Relaxed structures from a DFT study of the etch step (*Si)SiHCl2 + H(g) → *Si• + SiH2Cl2(g) (H• breaking the last Si-Si back bond) on Si(111), with one H on each top Si atom

They can include metastable forms and reference structures, such as a clean host or a free molecule. Learned potentials proposed many of the starting structures, and made any amorphous part.

A slab (Cl2H18Si55), relaxed in r2SCAN+rVV10 with the first 27 atoms held:
75
Lattice="11.531 0 0 -5.7655 9.9861 0 0 0 25" pbc="T T F"
H 1.922 1.11 6
H 5.765 1.11 6
H 9.609 1.11 6
H 0 4.438 6
H 3.844 4.438 6
H 7.687 4.438 6
H -1.922 7.767 6
H 1.922 7.767 6
H 5.766 7.767 6
Si 1.922 1.11 7.496
Si 5.765 1.11 7.496
Si 9.609 1.11 7.496
Si 0 4.438 7.496
Si 3.844 4.438 7.496
Si 7.687 4.438 7.496
Si -1.922 7.767 7.496
Si 1.922 7.767 7.496
Si 5.766 7.767 7.496
Si 0 0 8.28
Si 3.844 0 8.28
Si 7.687 0 8.28
Si -1.922 3.329 8.28
Si 1.922 3.329 8.28
Si 5.766 3.329 8.28
Si -3.844 6.657 8.28
Si 0 6.657 8.28
Si 3.844 6.657 8.28
Si 3.841 0.003 10.624
Si 7.69 0.001 10.628
Si 11.529 0.001 10.63
Si -1.922 3.327 10.63
Si 1.923 3.329 10.632
Si 5.767 3.33 10.634
Si 0 6.652 10.624
Si 3.846 6.658 10.633
Si 7.685 6.656 10.631
Si 0.002 2.219 11.419
Si 3.846 2.219 11.421
Si 7.689 2.219 11.421
Si -1.921 5.546 11.411
Si 1.923 5.549 11.419
Si 5.765 5.547 11.433
Si -3.843 8.877 11.409
Si -0.002 8.874 11.387
Si 3.845 8.876 11.422
Si -0.006 8.871 13.723
Si 0.002 2.219 13.772
Si 3.85 2.211 13.777
Si 7.689 2.217 13.775
Si -1.921 5.548 13.759
Si 1.918 5.555 13.774
Si 5.778 5.554 13.794
Si -3.84 8.876 13.757
Si 3.844 8.877 13.776
Si 1.923 1.105 14.531
Si 5.774 1.085 14.52
Si 9.612 1.11 14.537
Si -0.003 4.439 14.531
Si 3.846 4.439 14.532
Si 7.701 4.435 14.543
Si -1.917 7.768 14.516
Si 1.906 7.782 14.52
Si 5.773 7.78 14.541
H 5.785 1.006 16.008
H 1.922 1.092 16.027
H 9.614 1.112 16.032
H -0.014 4.444 16.026
H 7.734 4.446 16.035
H -1.902 7.778 16.012
H 1.843 7.824 16.008
H 5.807 7.805 16.033
Si 3.685 4.358 16.865
H 2.448 3.685 17.318
Cl 5.258 3.329 17.698
Cl 3.67 6.243 17.685

A slab (Cl2H18Si55), relaxed in r2SCAN+rVV10 with the first 27 atoms held:
75
Lattice="11.531 0 0 -5.7655 9.9861 0 0 0 25" pbc="T T F"
H 1.922 1.11 6
H 5.765 1.11 6
H 9.609 1.11 6
H 0 4.438 6
H 3.844 4.438 6
H 7.687 4.438 6
H -1.922 7.767 6
H 1.922 7.767 6
H 5.766 7.767 6
Si 1.922 1.11 7.496
Si 5.765 1.11 7.496
Si 9.609 1.11 7.496
Si 0 4.438 7.496
Si 3.844 4.438 7.496
Si 7.687 4.438 7.496
Si -1.922 7.767 7.496
Si 1.922 7.767 7.496
Si 5.766 7.767 7.496
Si 0 0 8.28
Si 3.844 0 8.28
Si 7.687 0 8.28
Si -1.922 3.329 8.28
Si 1.922 3.329 8.28
Si 5.766 3.329 8.28
Si -3.844 6.657 8.28
Si 0 6.657 8.28
Si 3.844 6.657 8.28
Si 3.846 0.004 10.623
Si 7.689 0.002 10.63
Si 11.528 0.002 10.628
Si -1.921 3.328 10.63
Si 1.921 3.33 10.634
Si 5.765 3.331 10.632
Si -3.843 6.654 10.624
Si 0.003 6.657 10.63
Si 3.842 6.66 10.633
Si 0 2.221 11.421
Si 3.842 2.22 11.421
Si 7.687 2.22 11.42
Si -1.92 5.547 11.412
Si 1.924 5.548 11.433
Si 5.766 5.55 11.421
Si -3.841 8.876 11.389
Si 0.001 8.879 11.409
Si 3.844 8.879 11.422
Si -3.836 8.874 13.726
Si 0.002 2.219 13.775
Si 3.84 2.214 13.779
Si 7.687 2.222 13.772
Si -1.921 5.55 13.761
Si 1.912 5.557 13.794
Si 5.771 5.558 13.777
Si 0 8.879 13.758
Si 3.845 8.878 13.778
Si 1.918 1.088 14.523
Si 5.768 1.106 14.533
Si 9.61 1.112 14.537
Si -0.01 4.436 14.544
Si 3.843 4.441 14.533
Si 7.692 4.442 14.533
Si -1.923 7.771 14.518
Si 1.917 7.781 14.543
Si 5.784 7.785 14.524
H 1.909 1.014 16.012
H 5.77 1.093 16.029
H 9.609 1.113 16.032
H -0.039 4.449 16.037
H 7.705 4.445 16.029
H -1.936 7.781 16.013
H 1.889 7.8 16.035
H 5.845 7.83 16.012
Si 4.007 4.354 16.866
H 5.241 3.669 17.31
Cl 2.428 3.336 17.7
Cl 4.036 6.237 17.691

A slab (Cl2H18Si55), relaxed in r2SCAN+rVV10 with the first 27 atoms held:
75
Lattice="11.531 0 0 -5.7655 9.9861 0 0 0 25" pbc="T T F"
H 1.922 1.11 6
H 5.765 1.11 6
H 9.609 1.11 6
H 0 4.438 6
H 3.844 4.438 6
H 7.687 4.438 6
H -1.922 7.767 6
H 1.922 7.767 6
H 5.766 7.767 6
Si 1.922 1.11 7.496
Si 5.765 1.11 7.496
Si 9.609 1.11 7.496
Si 0 4.438 7.496
Si 3.844 4.438 7.496
Si 7.687 4.438 7.496
Si -1.922 7.767 7.496
Si 1.922 7.767 7.496
Si 5.766 7.767 7.496
Si 0 0 8.28
Si 3.844 0 8.28
Si 7.687 0 8.28
Si -1.922 3.329 8.28
Si 1.922 3.329 8.28
Si 5.766 3.329 8.28
Si -3.844 6.657 8.28
Si 0 6.657 8.28
Si 3.844 6.657 8.28
Si -0.001 0 10.626
Si 3.848 0.005 10.628
Si 7.687 0.003 10.628
Si -1.922 3.33 10.627
Si 1.925 3.326 10.632
Si 5.763 3.333 10.634
Si -0.002 6.658 10.628
Si 3.846 6.658 10.632
Si 7.685 6.655 10.63
Si -0.001 2.221 11.409
Si 3.845 2.221 11.434
Si 7.687 2.222 11.414
Si -1.922 5.547 11.417
Si 1.922 5.548 11.413
Si 5.764 5.548 11.437
Si -3.839 8.877 11.399
Si 0.002 8.876 11.413
Si 3.843 8.879 11.411
Si -3.836 8.877 13.741
Si -0.001 2.217 13.758
Si 3.844 2.21 13.798
Si 7.687 2.222 13.762
Si -1.921 5.549 13.77
Si 1.923 5.548 13.764
Si 5.771 5.56 13.802
Si 0.005 8.874 13.763
Si 3.845 8.881 13.761
Si 1.91 1.097 14.529
Si 5.78 1.101 14.537
Si 9.608 1.113 14.526
Si 0.001 4.433 14.527
Si 3.843 4.439 14.549
Si 7.694 4.436 14.544
Si -1.92 7.771 14.526
Si 1.929 7.767 14.53
Si 5.776 7.795 14.526
H 1.867 1.061 16.019
H 5.817 1.078 16.029
H 9.611 1.113 16.022
H -0.001 4.426 16.023
H 7.712 4.418 16.039
H -1.927 7.779 16.022
H 1.933 7.764 16.026
H 5.799 7.868 16.014
Si 3.64 4.509 16.897
H 2.345 5.081 17.325
Cl 3.761 2.635 17.735
Cl 5.106 5.662 17.758

A slab (Cl2H18Si55), relaxed in r2SCAN+rVV10 with the first 27 atoms held:
75
Lattice="11.531 0 0 -5.7655 9.9861 0 0 0 25" pbc="T T F"
H 1.922 1.11 6
H 5.765 1.11 6
H 9.609 1.11 6
H 0 4.438 6
H 3.844 4.438 6
H 7.687 4.438 6
H -1.922 7.767 6
H 1.922 7.767 6
H 5.766 7.767 6
Si 1.922 1.11 7.496
Si 5.765 1.11 7.496
Si 9.609 1.11 7.496
Si 0 4.438 7.496
Si 3.844 4.438 7.496
Si 7.687 4.438 7.496
Si -1.922 7.767 7.496
Si 1.922 7.767 7.496
Si 5.766 7.767 7.496
Si 0 0 8.28
Si 3.844 0 8.28
Si 7.687 0 8.28
Si -1.922 3.329 8.28
Si 1.922 3.329 8.28
Si 5.766 3.329 8.28
Si -3.844 6.657 8.28
Si 0 6.657 8.28
Si 3.844 6.657 8.28
Si 11.53 -0.001 10.627
Si -1.921 3.328 10.626
Si 1.922 3.33 10.632
Si 5.767 3.332 10.631
Si 0.006 6.655 10.63
Si 3.843 6.653 10.635
Si 7.682 6.66 10.628
Si -1.919 9.985 10.628
Si 1.922 9.985 10.627
Si 0 2.217 11.412
Si 3.846 2.218 11.412
Si 7.689 2.217 11.41
Si 1.924 5.544 11.438
Si 5.766 5.548 11.433
Si -1.924 5.551 11.397
Si -3.841 8.879 11.412
Si 0.003 8.874 11.415
Si 3.843 8.874 11.413
Si -1.927 5.554 13.738
Si -0.003 2.218 13.761
Si 3.848 2.218 13.763
Si 7.692 2.217 13.758
Si 1.911 5.545 13.803
Si 5.776 5.553 13.794
Si -3.839 8.883 13.761
Si 0.002 8.872 13.766
Si 3.843 8.875 13.762
Si 1.922 1.116 14.528
Si 5.774 1.106 14.524
Si 9.61 1.106 14.526
Si -0.029 4.433 14.524
Si 3.849 4.436 14.548
Si 7.705 4.432 14.526
Si -1.922 7.765 14.524
Si 1.925 7.772 14.544
Si 5.77 7.784 14.533
H 1.922 1.118 16.024
H 5.786 1.101 16.019
H 9.609 1.108 16.021
H -0.112 4.421 16.011
H 7.752 4.416 16.018
H -1.924 7.752 16.019
H 1.929 7.793 16.038
H 5.775 7.832 16.024
Si 3.923 4.211 16.892
H 4.213 2.818 17.301
Cl 5.386 5.381 17.739
Cl 2.138 4.718 17.772

A slab (Cl2H18Si55), relaxed in r2SCAN+rVV10 with the first 27 atoms held:
75
Lattice="11.531 0 0 -5.7655 9.9861 0 0 0 27.5" pbc="T T F"
H 1.922 1.11 6
H 5.765 1.11 6
H 9.609 1.11 6
H 0 4.438 6
H 3.844 4.438 6
H 7.687 4.438 6
H -1.922 7.767 6
H 1.922 7.767 6
H 5.766 7.767 6
Si 1.922 1.11 7.496
Si 5.765 1.11 7.496
Si 9.609 1.11 7.496
Si 0 4.438 7.496
Si 3.844 4.438 7.496
Si 7.687 4.438 7.496
Si -1.922 7.767 7.496
Si 1.922 7.767 7.496
Si 5.766 7.767 7.496
Si 0 0 8.28
Si 3.844 0 8.28
Si 7.687 0 8.28
Si -1.922 3.329 8.28
Si 1.922 3.329 8.28
Si 5.766 3.329 8.28
Si -3.844 6.657 8.28
Si 0 6.657 8.28
Si 3.844 6.657 8.28
Si 3.841 0.003 10.623
Si 7.691 0.002 10.628
Si 11.529 0 10.629
Si -1.921 3.326 10.629
Si 1.924 3.328 10.633
Si 5.768 3.331 10.633
Si 0.001 6.652 10.623
Si 3.846 6.658 10.634
Si 7.686 6.656 10.631
Si 0.002 2.22 11.418
Si 3.847 2.219 11.421
Si 7.689 2.219 11.422
Si -1.92 5.546 11.41
Si 1.924 5.549 11.42
Si 5.766 5.546 11.433
Si -3.843 8.877 11.41
Si -0.002 8.874 11.386
Si 3.845 8.877 11.422
Si -0.004 8.872 13.722
Si 0.004 2.218 13.771
Si 3.851 2.211 13.778
Si 7.69 2.217 13.774
Si -1.92 5.548 13.758
Si 1.919 5.555 13.774
Si 5.778 5.555 13.795
Si -3.84 8.876 13.757
Si 3.843 8.876 13.777
Si 1.924 1.105 14.533
Si 5.775 1.084 14.52
Si 9.613 1.11 14.536
Si -0.002 4.438 14.531
Si 3.845 4.438 14.532
Si 7.702 4.436 14.543
Si -1.916 7.769 14.515
Si 1.906 7.782 14.52
Si 5.774 7.78 14.542
H 5.786 1.005 16.008
H 1.922 1.092 16.029
H 9.615 1.113 16.031
H -0.013 4.445 16.027
H 7.739 4.448 16.035
H -1.898 7.779 16.011
H 1.84 7.822 16.008
H 5.808 7.808 16.033
Si 3.688 4.355 16.864
H 2.46 3.67 17.325
Cl 5.277 3.346 17.691
Cl 3.659 6.24 17.684

A slab (Cl2H19Si55, net moment 1 μB), relaxed in r2SCAN+rVV10 with the first 27 atoms held:
76
Lattice="11.531 0 0 -5.7655 9.9861 0 0 0 27.5" pbc="T T F"
H 1.922 1.11 6
H 5.765 1.11 6
H 9.609 1.11 6
H 0 4.438 6
H 3.844 4.438 6
H 7.687 4.438 6
H -1.922 7.767 6
H 1.922 7.767 6
H 5.766 7.767 6
Si 1.922 1.11 7.496
Si 5.765 1.11 7.496
Si 9.609 1.11 7.496
Si 0 4.438 7.496
Si 3.844 4.438 7.496
Si 7.687 4.438 7.496
Si -1.922 7.767 7.496
Si 1.922 7.767 7.496
Si 5.766 7.767 7.496
Si 0 0 8.28
Si 3.844 0 8.28
Si 7.687 0 8.28
Si -1.922 3.329 8.28
Si 1.922 3.329 8.28
Si 5.766 3.329 8.28
Si -3.844 6.657 8.28
Si 0 6.657 8.28
Si 3.844 6.657 8.28
Si -0.001 0.001 10.63
Si 3.84 0.003 10.623
Si 7.69 0.001 10.628
Si -1.922 3.327 10.63
Si 1.923 3.329 10.632
Si 5.767 3.33 10.634
Si 0.001 6.653 10.623
Si 3.846 6.658 10.634
Si 7.685 6.656 10.631
Si 0.002 2.219 11.419
Si 3.846 2.219 11.42
Si 7.689 2.219 11.423
Si -1.92 5.547 11.409
Si 1.924 5.549 11.42
Si 5.765 5.547 11.433
Si -3.843 8.877 11.409
Si -0.003 8.874 11.387
Si 3.845 8.876 11.423
Si -0.007 8.872 13.723
Si 0.002 2.219 13.772
Si 3.85 2.21 13.776
Si 7.689 2.217 13.777
Si -1.92 5.549 13.756
Si 1.918 5.556 13.775
Si 5.778 5.554 13.795
Si -3.841 8.876 13.757
Si 3.844 8.877 13.777
Si 1.923 1.104 14.531
Si 5.773 1.085 14.52
Si 9.613 1.11 14.537
Si -0.003 4.439 14.531
Si 3.845 4.438 14.532
Si 7.703 4.436 14.542
Si -1.917 7.768 14.515
Si 1.906 7.783 14.52
Si 5.773 7.779 14.542
H 5.78 1.006 16.009
H 1.922 1.09 16.027
H 9.615 1.111 16.032
H -0.015 4.446 16.027
H 7.743 4.452 16.034
H -1.902 7.776 16.01
H 1.841 7.827 16.009
H 5.807 7.805 16.034
Si 3.694 4.35 16.864
H 2.477 3.645 17.327
Cl 5.3 3.364 17.686
Cl 3.639 6.235 17.684
H 2.959 3.974 19.811

A slab (Cl2H19Si55, net moment 1 μB), relaxed in r2SCAN+rVV10 with the first 27 atoms held:
76
Lattice="11.531 0 0 -5.7655 9.9861 0 0 0 27.5" pbc="T T F"
H 1.922 1.11 6
H 5.765 1.11 6
H 9.609 1.11 6
H 0 4.438 6
H 3.844 4.438 6
H 7.687 4.438 6
H -1.922 7.767 6
H 1.922 7.767 6
H 5.766 7.767 6
Si 1.922 1.11 7.496
Si 5.765 1.11 7.496
Si 9.609 1.11 7.496
Si 0 4.438 7.496
Si 3.844 4.438 7.496
Si 7.687 4.438 7.496
Si -1.922 7.767 7.496
Si 1.922 7.767 7.496
Si 5.766 7.767 7.496
Si 0 0 8.28
Si 3.844 0 8.28
Si 7.687 0 8.28
Si -1.922 3.329 8.28
Si 1.922 3.329 8.28
Si 5.766 3.329 8.28
Si -3.844 6.657 8.28
Si 0 6.657 8.28
Si 3.844 6.657 8.28
Si -0.001 0.001 10.63
Si 3.84 0.003 10.623
Si 7.69 0.001 10.628
Si -1.922 3.327 10.63
Si 1.923 3.329 10.632
Si 5.767 3.33 10.634
Si 0.001 6.653 10.623
Si 3.846 6.658 10.634
Si 7.685 6.656 10.631
Si 0.002 2.219 11.419
Si 3.846 2.219 11.42
Si 7.689 2.219 11.423
Si -1.921 5.547 11.409
Si 1.924 5.549 11.42
Si 5.765 5.547 11.433
Si -3.843 8.877 11.409
Si -0.003 8.874 11.387
Si 3.845 8.876 11.423
Si -0.007 8.872 13.722
Si 0.002 2.219 13.772
Si 3.85 2.21 13.776
Si 7.689 2.217 13.777
Si -1.92 5.549 13.756
Si 1.918 5.556 13.776
Si 5.778 5.553 13.795
Si -3.841 8.876 13.757
Si 3.844 8.877 13.777
Si 1.923 1.104 14.531
Si 5.773 1.085 14.52
Si 9.613 1.11 14.537
Si -0.003 4.439 14.531
Si 3.845 4.438 14.532
Si 7.703 4.436 14.542
Si -1.917 7.768 14.515
Si 1.905 7.784 14.52
Si 5.773 7.779 14.542
H 5.78 1.006 16.009
H 1.922 1.09 16.027
H 9.615 1.111 16.032
H -0.015 4.445 16.027
H 7.744 4.452 16.034
H -1.902 7.776 16.01
H 1.841 7.829 16.008
H 5.806 7.804 16.034
Si 3.693 4.347 16.864
H 2.478 3.638 17.324
Cl 5.303 3.364 17.683
Cl 3.632 6.231 17.686
H 2.99 3.947 19.842

A slab (Cl2H19Si55, net moment 1 μB), relaxed in r2SCAN+rVV10 with the first 27 atoms held:
76
Lattice="11.531 0 0 -5.7655 9.9861 0 0 0 27.5" pbc="T T F"
H 1.922 1.11 6
H 5.765 1.11 6
H 9.609 1.11 6
H 0 4.438 6
H 3.844 4.438 6
H 7.687 4.438 6
H -1.922 7.767 6
H 1.922 7.767 6
H 5.766 7.767 6
Si 1.922 1.11 7.496
Si 5.765 1.11 7.496
Si 9.609 1.11 7.496
Si 0 4.438 7.496
Si 3.844 4.438 7.496
Si 7.687 4.438 7.496
Si -1.922 7.767 7.496
Si 1.922 7.767 7.496
Si 5.766 7.767 7.496
Si 0 0 8.28
Si 3.844 0 8.28
Si 7.687 0 8.28
Si -1.922 3.329 8.28
Si 1.922 3.329 8.28
Si 5.766 3.329 8.28
Si -3.844 6.657 8.28
Si 0 6.657 8.28
Si 3.844 6.657 8.28
Si 3.849 0.008 10.632
Si 7.689 0.006 10.629
Si 1.918 3.326 10.628
Si 5.759 3.333 10.638
Si 9.605 3.324 10.629
Si 7.683 6.649 10.632
Si 0.003 6.656 10.627
Si 3.844 6.662 10.628
Si -5.761 9.984 10.624
Si -0.002 2.214 11.41
Si 3.835 2.23 11.436
Si 7.681 2.223 11.428
Si -1.915 5.544 11.406
Si 1.934 5.541 11.419
Si 5.752 5.55 11.436
Si -3.835 8.871 11.397
Si 0.007 8.873 11.406
Si 3.847 8.881 11.411
Si -1.894 5.54 13.749
Si -3.82 8.863 13.736
Si 0.02 8.856 13.75
Si -0.005 2.2 13.758
Si 3.82 2.189 13.794
Si 7.666 2.232 13.783
Si 1.939 5.538 13.767
Si 5.78 5.583 13.795
Si 3.858 8.891 13.758
Si 1.902 1.074 14.53
Si 5.758 1.078 14.53
Si 9.593 1.119 14.531
Si 0.023 4.413 14.52
Si 7.711 4.46 14.53
Si -1.9 7.754 14.517
Si 1.955 7.76 14.52
Si 5.786 7.802 14.53
Si 4.122 4.278 14.864
H 5.178 3.668 15.812
H 1.876 1.025 16.02
H 5.751 1.049 16.024
H 9.612 1.11 16.026
H -0.024 4.397 16.013
H 7.733 4.481 16.024
H -1.91 7.76 16.012
H 1.946 7.808 16.013
H 5.816 7.849 16.02
Si 3.122 4.855 16.932
H 1.844 5.59 16.979
Cl 2.824 3.098 17.952
Cl 4.491 5.995 17.951
